Relaxed point defects in SnP2N4 (Cmm2)

Each is one defect in a periodic cell, named by the atoms that it adds and removes. Nearby atoms may have rearranged, and its site needn't be the most stable one. Unless it was free, the lattice is the bulk crystal's, which may come from another functional.

Si in place of one P atom (N48P23SiSn12, charge -1), loosely relaxed in r2SCAN+rVV10:
84
Lattice="-5.8444 -5.9016 8.2031 5.8444 -5.9016 8.2031 -5.8444 5.9016 8.2031" pbc="T T T"
N -2.538 -1.645 4.074
N -2.645 1.657 4.108
N 0.004 -1.727 4.625
P -1.501 -1.457 5.239
P -1.534 1.47 5.209
N -1.681 0.005 5.947
Sn -0.023 -4.177 6.33
N -4.263 -3.335 6.467
N 1.598 -2.646 6.461
N -1.591 -2.547 6.477
N -4.257 3.357 6.481
P 2.925 -2.985 7.333
P -2.93 -2.939 7.318
N -3.306 -1.593 8.148
Sn -4.128 -5.902 8.224
N -2.554 -4.283 8.153
N 2.583 -4.319 8.195
Sn -1.71 0.009 8.171
N -3.29 1.617 8.169
N 0.013 -4.201 8.627
N -5.854 -1.715 8.659
N -5.843 1.724 8.664
P 1.447 -4.464 9.391
P -1.435 -4.446 9.367
P -4.402 -1.431 9.382
P -4.396 1.446 9.387
N -1.664 -5.884 9.984
N 1.641 -5.89 10.042
N -4.183 0.007 9.997
N -1.582 -3.242 10.445
N 1.588 -3.262 10.482
N -7.458 -2.624 10.516
N -4.231 -2.599 10.487
N -7.439 2.604 10.519
N -4.233 2.619 10.504
Sn -5.798 -4.157 10.605
Sn -0.007 -1.702 10.559
Sn -5.836 4.165 10.587
P -2.902 -2.967 11.428
P 2.897 -2.944 11.448
N -3.257 -4.275 12.2
N -3.303 -7.561 12.296
N -2.528 -1.643 12.256
N -2.533 1.641 12.268
N -5.911 -4.183 12.779
N -0.001 -1.706 12.821
Si -4.333 -4.46 13.44
P -1.513 -1.462 13.436
P -1.5 1.454 13.436
P -4.334 -7.392 13.478
N -4.182 -5.98 14.223
N -10.034 0.006 14.174
N -1.668 -0.001 14.16
Sn -5.821 -1.795 14.537
Sn -0.018 -7.647 14.568
Sn -0.021 -4.13 14.556
N -1.579 -9.262 14.681
N -7.443 -3.351 14.675
N -4.255 -3.305 14.734
N -1.593 -2.537 14.69
P -8.764 -2.945 15.527
P -2.933 -2.925 15.552
N -2.564 -7.537 16.374
Sn -4.128 -5.891 16.377
N -2.545 -4.281 16.378
N -8.39 -1.61 16.375
N -3.246 -1.588 16.434
Sn -1.666 -0.005 16.409
N -5.83 -1.713 16.875
P -1.46 -7.356 17.597
P -1.446 -4.465 17.595
P -7.28 -1.426 17.592
P -4.389 -1.427 17.617
N -1.668 -5.909 18.197
N -7.443 -2.597 18.715
N -4.238 -2.617 18.725
Sn -5.85 -4.161 18.751
P -2.916 -2.957 19.658
P -8.762 -2.946 19.655
N -3.315 -7.526 20.474
N -3.287 -4.259 20.498
N -5.84 -4.207 21.011
P -4.345 -7.354 21.648
P -4.341 -4.441 21.648

Si in place of one P atom (N48P23SiSn12, charge +1), relaxed in r2SCAN+rVV10:
84
Lattice="-5.8444 -5.9016 8.2031 5.8444 -5.9016 8.2031 -5.8444 5.9016 8.2031" pbc="T T T"
N -2.582 -1.647 4.074
N -2.571 1.65 4.061
N -0.019 -1.664 4.524
P -1.519 -1.448 5.209
P -1.525 1.454 5.214
N -1.677 0.002 5.947
Sn -0.022 -4.183 6.336
N 1.56 -2.583 6.444
N -4.26 -3.337 6.484
N -1.58 -2.541 6.45
N -4.253 3.333 6.495
P -2.918 -2.925 7.305
P -2.915 2.93 7.323
N -3.312 -1.587 8.136
N -2.518 -4.262 8.15
N 2.57 -4.263 8.178
Sn -1.72 -0.014 8.209
N -3.286 1.599 8.173
Sn -3.957 -5.879 8.309
Sn 3.979 -5.899 8.332
N 0.029 -4.257 8.628
N -5.891 -1.681 8.614
N -5.853 1.75 8.693
P 1.452 -4.453 9.394
P -1.411 -4.432 9.392
P -4.434 -1.431 9.351
P -4.393 1.425 9.39
N -1.726 -5.886 9.968
N 1.749 -5.902 9.981
N -4.193 -0.009 9.996
Sn -5.848 -3.977 10.543
N -1.531 -3.262 10.471
N 1.582 -3.273 10.505
N -4.294 -2.592 10.456
N -7.483 2.59 10.519
N -4.222 2.585 10.531
Sn -5.854 3.986 10.492
Sn -0.035 -1.719 10.608
Si -2.906 -2.929 11.472
P 2.887 -2.935 11.459
N -3.305 -7.547 12.288
N -3.295 -4.33 12.303
N -2.533 1.638 12.333
N -2.539 -1.548 12.358
N -5.865 -4.246 12.744
N 0.005 -1.658 12.869
P -4.367 -7.365 13.428
P -4.342 -4.479 13.421
P -1.509 -1.425 13.502
P -1.492 1.468 13.503
N -4.262 -5.928 14.193
N -10.006 -0.003 14.257
N -1.618 0.03 14.314
Sn 0.007 -7.622 14.513
Sn -0.022 -4.136 14.546
Sn -5.833 -1.756 14.569
N -1.589 -9.198 14.689
N -7.431 -3.353 14.658
N -4.283 -3.37 14.675
N -1.586 -2.551 14.72
P -2.942 -8.824 15.509
P -2.938 -2.976 15.514
N -2.614 -7.486 16.366
Sn -4.19 -5.888 16.427
N -2.57 -4.31 16.366
N -8.388 -1.638 16.388
N -3.308 -1.635 16.38
N -5.847 -1.701 16.897
P -1.486 -7.32 17.56
P -1.471 -4.476 17.588
P -4.404 -1.453 17.62
P -7.29 -1.442 17.622
N -1.693 -5.903 18.216
N -1.637 -8.494 18.695
N -7.442 -2.612 18.744
N -4.262 -2.632 18.73
Sn -5.868 -4.188 18.779
P -8.749 -2.962 19.695
P -2.954 -2.969 19.68
N -3.305 -7.536 20.513
N -3.302 -4.277 20.518
N -5.841 -4.246 21.048
P -4.337 -7.357 21.69
P -4.34 -4.457 21.688

Si in place of one P atom (N48P23SiSn12, charge +3), loosely relaxed in r2SCAN+rVV10:
84
Lattice="-5.8444 -5.9016 8.2031 5.8444 -5.9016 8.2031 -5.8444 5.9016 8.2031" pbc="T T T"
N -2.613 -1.664 4.048
N -2.588 1.673 4.073
N -0.026 -1.674 4.482
P -1.53 -1.462 5.166
P 1.462 -1.478 5.205
P -1.513 1.469 5.189
N -1.671 0.003 5.898
Sn -0.032 -4.201 6.31
N -1.561 -2.529 6.428
N -4.24 -3.299 6.507
N 1.541 -2.563 6.465
N -4.243 3.327 6.485
P -2.887 -2.88 7.308
P 2.897 -2.948 7.303
N -3.245 -1.519 8.143
Sn -1.745 0.125 8.064
N 2.581 -4.282 8.184
N -2.506 -4.208 8.172
N -3.31 1.619 8.174
Sn 3.959 -5.941 8.388
Sn -3.929 -5.842 8.37
N 0.05 -4.265 8.619
N -5.862 -1.676 8.602
N -5.886 1.755 8.693
P -4.405 -1.404 9.348
P 1.461 -4.485 9.385
P -1.38 -4.393 9.383
P -4.421 1.43 9.396
N -1.741 -5.848 9.947
N 1.763 -5.937 9.968
N -4.206 0.01 10.014
N -4.25 -2.586 10.429
Sn -5.81 -3.962 10.504
N 1.601 -3.286 10.498
N -1.461 -3.181 10.462
N -7.459 -2.594 10.496
N -4.24 2.59 10.537
Sn -5.89 3.968 10.45
Sn 0.12 -1.746 10.781
Si -2.88 -2.887 11.468
P -2.918 2.935 11.487
N -3.283 -7.573 12.314
N -3.268 -4.305 12.284
N -2.441 1.617 12.272
N -2.532 -1.514 12.367
N -5.86 -4.233 12.703
N 0 -1.633 12.92
P -4.336 -4.461 13.384
P -1.536 -1.428 13.543
P -1.495 1.446 13.539
N -4.274 -5.927 14.154
N -9.98 0.004 14.308
N -1.64 0.019 14.36
Sn 0.001 -7.605 14.492
Sn -0.018 -4.157 14.536
Sn -5.831 -1.734 14.543
N -1.608 -9.195 14.675
N -7.421 -3.372 14.675
N -4.308 -3.378 14.657
N -1.612 -2.592 14.728
P -8.76 -2.951 15.524
P -2.973 -3.016 15.515
Sn -4.159 -6.044 16.302
N -2.588 -7.511 16.363
N -2.644 -4.379 16.371
N -3.313 -1.69 16.409
N -8.397 -1.622 16.393
N -5.864 -1.681 16.882
P -1.455 -7.326 17.562
P -1.507 -4.502 17.588
P -4.432 -1.495 17.621
P -7.291 -1.412 17.611
N -1.694 -5.923 18.228
N -1.686 -3.317 18.695
N -4.335 -2.713 18.729
N -7.453 -2.59 18.737
Sn -6.043 -4.206 18.972
P -2.935 -8.823 19.66
P -2.988 -3.007 19.68
N -3.367 -7.512 20.472
N -3.296 -4.302 20.547
N -5.826 -4.267 21.116
P -4.324 -7.336 21.725
P -4.309 -4.45 21.74

Si in place of one P atom (N48P23SiSn12, atomic moments summing to 0.7 μB), loosely relaxed in r2SCAN+rVV10:
84
Lattice="-5.8444 -5.9016 8.2031 5.8444 -5.9016 8.2031 -5.8444 5.9016 8.2031" pbc="T T T"
N -2.543 -1.653 4.064
N -2.653 1.65 4.096
N 0.001 -1.718 4.591
P -1.502 -1.459 5.224
P -1.542 1.456 5.192
N -1.682 -0.001 5.939
Sn -0.028 -4.187 6.326
N 1.588 -2.651 6.449
N -4.265 -3.335 6.472
N -1.588 -2.547 6.464
N -4.258 3.344 6.483
P 2.914 -2.979 7.322
P -2.926 -2.932 7.306
P -2.915 2.941 7.312
N -3.303 -1.59 8.142
Sn 4.084 -5.89 8.245
N -2.542 -4.27 8.151
N 2.568 -4.308 8.195
Sn -1.698 0.005 8.173
N -3.283 1.605 8.163
Sn -4.03 -5.891 8.262
N 0.012 -4.212 8.635
N -5.857 -1.733 8.663
N -5.844 1.718 8.666
P 1.441 -4.463 9.401
P -1.432 -4.444 9.373
P -4.399 -1.429 9.371
P -4.39 1.434 9.379
N -1.693 -5.887 9.973
N 1.66 -5.893 10.038
N -4.182 0 9.997
N 1.578 -3.257 10.487
N -1.578 -3.24 10.45
N -7.473 -2.617 10.516
N -4.222 -2.597 10.487
N -7.453 2.58 10.52
N -4.223 2.598 10.505
Sn -5.818 -4.036 10.582
Sn -0.007 -1.686 10.561
Sn -5.843 4.062 10.565
P -2.889 -2.961 11.44
P 2.878 -2.942 11.458
N -3.242 -4.267 12.208
N -3.302 -7.568 12.292
N -2.525 -1.626 12.259
N -2.533 1.628 12.283
N -5.914 -4.231 12.727
N -0.005 -1.69 12.833
Si -4.335 -4.47 13.429
P -4.339 -7.396 13.466
P -1.516 -1.462 13.451
P -1.501 1.446 13.452
N -4.192 -5.986 14.218
N -10.034 0 14.215
N -1.673 -0.005 14.204
Sn -0.027 -4.145 14.544
Sn -0.022 -7.647 14.555
Sn -5.827 -1.778 14.56
N -1.582 -9.263 14.688
N -7.436 -3.358 14.653
N -4.276 -3.313 14.726
N -1.606 -2.549 14.689
P -2.947 -2.94 15.543
N -2.573 -7.535 16.367
Sn -4.14 -5.897 16.38
N -2.554 -4.293 16.371
N -8.381 -1.625 16.371
N -3.255 -1.6 16.434
N -5.83 -1.712 16.888
P -1.468 -7.353 17.583
P -1.453 -4.477 17.585
P -7.28 -1.437 17.601
P -4.391 -1.436 17.63
N -1.678 -5.916 18.194
N -7.44 -2.608 18.723
N -4.245 -2.63 18.73
Sn -5.853 -4.178 18.75
P -8.755 -2.96 19.665
P -2.926 -2.973 19.667
N -3.32 -7.523 20.486
N -3.291 -4.273 20.512
N -5.843 -4.235 21.02
P -4.349 -7.357 21.665
P -4.345 -4.45 21.664
